Relaxed surfaces of AgCd2AlS4 (I-42m)

Miller indices refer to the conventional cell with roughly a = 5.8 Å, c = 11.0 Å. A slab's termination, or an adsorbate's site, needn't be the most stable one. Unless it was free, the lattice is the bulk crystal's, which may come from another functional.

A (102) slab (9 Ag, 9 Al, 18 Cd and 36 S atoms), relaxed in r2SCAN with the first 24 atoms held:
72
Lattice="5.8179 0 0 0 16.0103 0 0 0 30.7164" pbc="T T F"
S 1.588 9.582 13.194
S 1.321 13.725 13.343
S 1.321 1.383 13.377
Cd 0 3.551 13.36
Ag 0 7.554 13.36
Cd 0 11.556 13.36
Al 0 15.559 13.36
S 1.588 5.526 13.526
S 4.497 15.473 15.192
S 4.23 3.606 15.341
Cd 2.909 1.437 15.358
Al 2.909 5.44 15.358
S 4.23 7.274 15.376
Cd 2.909 9.442 15.358
Ag 2.909 13.445 15.358
S 4.497 11.417 15.524
S 1.588 5.354 17.191
S 1.321 9.497 17.339
Ag 0 3.326 17.356
Cd 0 7.328 17.356
Al 0 11.331 17.356
S 1.321 13.165 17.374
Cd 0 15.333 17.356
S 1.588 1.298 17.522
S 4.564 7.918 7
S 4.281 12.06 7.042
S 4.699 3.793 7.414
S 4.275 15.694 7.355
Ag 3.368 5.939 7.83
Cd 3.337 9.848 7.775
Al 3.309 13.795 7.871
Cd 3.278 1.923 7.997
Cd 5.763 7.738 9.156
Ag 5.659 11.684 9.157
S 1.583 13.713 9.232
Al 0.021 3.821 9.313
Cd 0.072 15.763 9.335
S 1.374 5.624 9.358
S 1.307 1.925 9.468
S 1.553 9.768 9.535
S 4.528 3.733 11.183
S 4.273 7.866 11.312
Ag 2.996 1.687 11.431
Cd 2.923 5.721 11.366
Al 2.895 9.652 11.355
S 4.248 11.489 11.352
Cd 2.93 13.639 11.429
S 4.524 15.617 11.501
S 4.524 11.273 19.215
Ag 2.996 9.193 19.285
Cd 2.93 13.251 19.288
Al 2.895 1.228 19.361
S 4.273 3.013 19.405
Cd 2.923 5.158 19.351
S 4.248 15.401 19.364
S 4.528 7.147 19.534
S 1.553 1.111 21.181
S 1.307 8.955 21.248
S 1.374 5.256 21.359
Al 0.021 7.059 21.403
Cd 0.072 11.127 21.381
S 1.583 13.177 21.484
Cd 5.763 3.141 21.56
Ag 5.659 15.206 21.559
Cd 3.278 8.956 22.719
Al 3.309 13.095 22.846
Cd 3.337 1.032 22.942
Ag 3.368 4.94 22.886
S 4.699 7.087 23.303
S 4.275 11.196 23.361
S 4.564 2.962 23.717
S 4.281 14.83 23.674
